Relaxed surfaces of TiNiO3 (C2/m)

Miller indices refer to the conventional cell with roughly a = 12.4 Å, b = 3.0 Å, c = 5.9 Å, beta = 103.8°. A slab's termination, or an adsorbate's site, needn't be the most stable one. Unless it was free, the lattice is the bulk crystal's, which may come from another functional.

A (11-2) slab (10 Ni, 30 O and 10 Ti atoms, net moment 20 μB), relaxed in r2SCAN:
50
Lattice="6.4791 0 0 2.7844 8.0736 0 0 0 25.3548" pbc="T T F"
O 1.012 2.484 8.255
O 3.31 3.847 8.351
O 8.518 6.212 8.402
O 4.321 1.086 8.524
O 6.019 4.738 8.533
Ni 5.146 2.944 8.61
Ti 1.48 4.269 8.625
Ni 4.121 5.7 8.561
O 4.718 7.655 8.609
Ti 2.392 1.303 8.843
Ti 7.783 7.593 9.347
O 6.342 0.19 10.432
O 1.499 4.322 10.469
O 2.373 1.449 10.614
O 5.373 2.985 10.558
Ni 6.059 4.917 10.64
O 4.197 5.627 10.563
O 6.651 6.932 10.611
Ni 4.665 7.58 10.676
Ti 5.944 1.645 11.544
Ti 2.856 4.888 11.582
O 4.621 0.994 12.635
Ni 2.67 1.687 12.63
O 6.226 5.107 12.648
O 2.332 6.344 12.623
O 7.189 2.371 12.732
O 3.295 3.608 12.707
Ni 6.851 7.028 12.725
O 4.9 7.721 12.719
Ti 6.665 3.827 13.773
Ti 3.576 7.069 13.811
Ni 4.855 1.135 14.679
O 2.869 1.783 14.744
Ni 3.462 3.798 14.715
O 7.148 7.266 14.741
O 5.323 3.088 14.791
O 4.147 5.73 14.797
O 0.394 0.451 14.923
O 1.542 4.393 14.885
Ti 1.738 1.121 16.008
Ti 7.128 7.411 16.512
O 4.802 1.06 16.746
Ti 1.562 4.446 16.729
Ni 4.374 5.77 16.745
Ni 5.4 3.015 16.794
O 3.502 3.977 16.821
O 5.2 7.629 16.831
O 1.003 2.503 16.953
O 6.21 4.868 17.004
O 8.509 6.23 17.099

A (110) slab (8 Ni, 24 O and 8 Ti atoms, net moment 16 μB), relaxed in r2SCAN with the first 15 atoms held:
40
Lattice="5.7898 0 0 -1.4139 6.3229 0 0 0 26.3617" pbc="T T F"
O 2.888 5.239 10.906
Ni 1.437 0.758 11.378
O 1.527 2.715 11.88
O 4.264 2.888 11.924
Ti 0.018 3.714 12.136
Ti 2.944 5.815 12.674
O 0.112 0.318 12.886
O 2.849 0.491 12.93
Ni 2.939 2.448 13.432
O 0.074 4.29 13.904
O 2.888 4.459 13.947
Ni 0.023 6.302 14.419
O 1.527 1.936 14.921
O 4.264 2.109 14.965
Ti 0.018 2.935 15.177
Ni 2.758 4.38 7.823
O 2.885 6.175 7.921
O 0.023 5.814 8.031
O 1.384 3.277 8.485
Ni 1.434 1.308 8.554
O 4.119 3.573 8.827
Ti -0.047 4.39 9.001
Ti 4.346 0.339 9.623
O 0.076 1.221 9.945
O 2.805 1.307 9.961
Ni 2.951 3.221 10.464
O 0.074 4.994 10.795
Ti 2.934 5.004 15.744
O 4.443 5.911 15.834
O 1.45 6.053 16.008
Ni 2.885 1.69 16.358
O 3.038 3.59 16.936
O 0.188 3.657 16.878
Ni -0.104 5.691 17.353
O 1.564 1.26 17.802
Ti 0.678 2.681 18.441
O 4.354 5.289 18.715
Ti 3.561 3.77 18.761
O 4.794 2.445 19.119
O 1.823 3.667 19.434

A (11-3) slab (14 Ni, 42 O and 14 Ti atoms, net moment 28 μB), relaxed in r2SCAN:
70
Lattice="6.4791 0 0 -2.9343 10.4708 0 0 0 26.0009" pbc="T T F"
O -1.651 8.038 7.384
O 2.004 6.897 7.63
Ni 0.035 7.402 7.822
O -0.234 5.469 7.929
O 3.412 4.441 8.388
Ti 1.628 5.168 8.368
Ti 3.447 7.902 8.425
O 0.872 3.362 8.499
Ti -0.961 3.822 8.738
O 4.676 2.103 8.862
Ni 2.707 2.557 8.867
O 3.054 9.699 9.011
O 2.298 0.625 9.084
Ni 1.175 10.414 9.279
O 0.481 8.419 9.467
O 3.99 7.04 9.909
Ti 0.831 0.124 10.023
O 1.571 5.708 10.132
Ni 3.52 5.123 10.374
O -1.09 4.311 10.468
O 0.264 1.728 10.794
O 2.921 3.121 10.8
Ti 0.866 7.297 10.808
Ni 4.802 2.362 10.943
O 4.221 0.45 11.177
O -1.758 9.599 11.467
Ti 1.436 2.764 11.797
Ni 4.203 7.668 11.837
O 2.182 8.198 11.75
O -0.386 6.964 12.087
O 3.709 5.66 12.338
O 1.045 4.438 12.546
Ti 1.723 9.844 12.499
Ni -0.887 4.984 12.566
O 5.146 2.988 12.841
O 1.848 1.728 13.159
Ni -1.533 10.202 13.435
O 5.949 0.277 13.455
Ti 2.336 5.343 13.502
O 0.35 9.526 13.663
O -2.034 8.222 13.913
Ti 5.558 1.951 14.204
Ni -0.143 7.518 14.164
O 1.878 6.988 14.251
O -0.662 5.587 14.534
O 2.773 4.265 14.824
Ni 2.191 2.353 15.058
O 4.072 1.594 15.201
O 0.25 2.987 15.206
Ti 3.193 7.889 15.193
O 1.604 0.404 15.533
Ni 0.54 10.063 15.627
O 2.489 9.478 15.869
Ti -0.317 4.591 15.978
O 0.069 8.146 16.092
O 3.579 6.767 16.534
Ni 2.885 4.772 16.722
O 4.696 4.091 16.917
O 1.005 5.487 16.99
Ni 4.287 2.158 17.134
O 2.317 2.612 17.139
Ti 1.475 0.893 17.262
O -0.358 1.353 17.501
O 3.582 0.274 17.613
Ti 0.612 7.284 17.576
Ti 2.432 10.018 17.633
O -2.186 9.717 18.072
Ni 4.025 7.784 18.179
O 2.055 8.289 18.371
O -0.769 7.149 18.617

A (010) slab (14 Ni, 42 O and 14 Ti atoms, net moment 28 μB), relaxed in r2SCAN:
70
Lattice="5.7898 0 0 -2.8279 12.25 0 0 0 24.1171" pbc="T T F"
O 3.338 0.535 6.44
O -2.331 11.486 6.486
Ti 5.067 0.464 7.146
Ti -0.661 11.617 7.205
O 2.902 6.474 7.316
O 0.139 1.924 7.423
O 0.028 6.229 7.548
O 0.198 10.07 7.458
Ni 2.911 4.695 7.647
Ni 0.02 8.123 7.666
O 1.563 3.996 8.81
O 4.232 4.149 8.846
Ti 0.015 5.07 8.824
Ti 2.953 7.303 8.875
O -1.186 12.217 8.932
O 1.653 12.222 8.889
Ni 1.366 2.011 8.954
O -1.349 8.283 9.026
O 1.417 8.322 9.036
Ni 1.445 10.26 9.098
Ti 4.352 1.08 10.386
O 2.84 2.113 10.389
Ni 2.954 4.152 10.448
O 0.063 6.048 10.447
O 2.899 6.23 10.439
O 0.096 1.951 10.473
O 2.846 10.327 10.522
Ti -1.398 11.176 10.47
Ni -0.006 8.119 10.567
O 0.111 10.152 10.597
O 4.303 0.127 11.994
Ni 1.435 1.992 11.976
O 1.534 4.025 11.969
O 4.284 4.2 11.972
Ti 0.028 5.074 12.021
Ti 2.934 7.188 12.038
O -1.322 8.063 12.087
O 1.428 8.238 12.09
Ni 1.527 10.271 12.083
O -1.341 12.136 12.065
O 0.116 1.936 13.537
O 2.851 2.111 13.462
Ni 2.968 4.144 13.492
Ti 4.36 1.087 13.59
O 0.062 6.033 13.62
O 2.898 6.215 13.612
Ni 0.008 8.111 13.611
O 2.866 10.311 13.586
O 0.122 10.15 13.67
Ti -1.39 11.183 13.673
Ni 1.517 2.003 14.961
O 1.545 3.941 15.023
O 4.311 3.98 15.033
O 4.148 0.046 15.127
Ni 1.595 10.252 15.105
O 1.309 0.041 15.17
Ti 0.008 4.96 15.184
Ti 2.947 7.193 15.235
O -1.271 8.114 15.213
O 1.398 8.267 15.249
Ni 2.942 4.14 16.393
Ni 0.05 7.568 16.412
O 2.934 6.034 16.511
O 2.763 2.193 16.601
O 2.823 10.339 16.636
O 0.059 5.789 16.743
Ti 3.623 0.646 16.854
Ti -2.105 11.799 16.913
O 5.293 0.777 17.573
O -0.377 11.728 17.619

A (110) slab (8 Ni, 24 O and 8 Ti atoms, net moment 16 μB), relaxed in r2SCAN:
40
Lattice="5.7898 0 0 -1.4139 6.3229 0 0 0 26.9064" pbc="T T F"
O 0.868 5.731 7.784
O 5.369 0.552 8.314
Ni 1.35 1.191 8.305
O 3.731 4.2 8.421
Ti -0.235 4.447 8.592
O 0.856 3.045 8.692
Ti 2.571 5.955 8.797
O 2.825 1.149 9.538
Ni 2.816 3.143 9.946
O -0.079 5.064 10.369
O 2.692 5.173 10.514
Ni 1.549 0.665 11.04
O 1.514 2.631 11.448
O 4.245 2.866 11.414
Ti 0.005 3.678 11.609
Ti 2.946 5.809 12.209
O 0.126 0.305 12.397
O 2.862 0.486 12.533
Ni 2.946 2.464 12.96
O 0.061 4.268 13.381
O 2.901 4.482 13.525
Ni 0.016 6.286 13.947
O 1.514 1.94 14.373
O 4.25 2.122 14.51
Ti 0.016 2.941 14.697
Ti 2.957 5.072 15.297
O -1.283 5.884 15.493
O 1.447 6.119 15.458
Ni 2.827 1.762 15.866
O 0.27 3.577 16.392
O 3.04 3.686 16.538
Ni 0.146 5.607 16.96
O 1.551 1.278 17.369
Ti 0.391 2.794 18.11
O 2.106 5.705 18.214
Ti 3.197 4.303 18.315
O -0.769 4.55 18.486
Ni 3.026 1.236 18.602
O 4.797 1.875 18.593
O 2.094 3.019 19.123
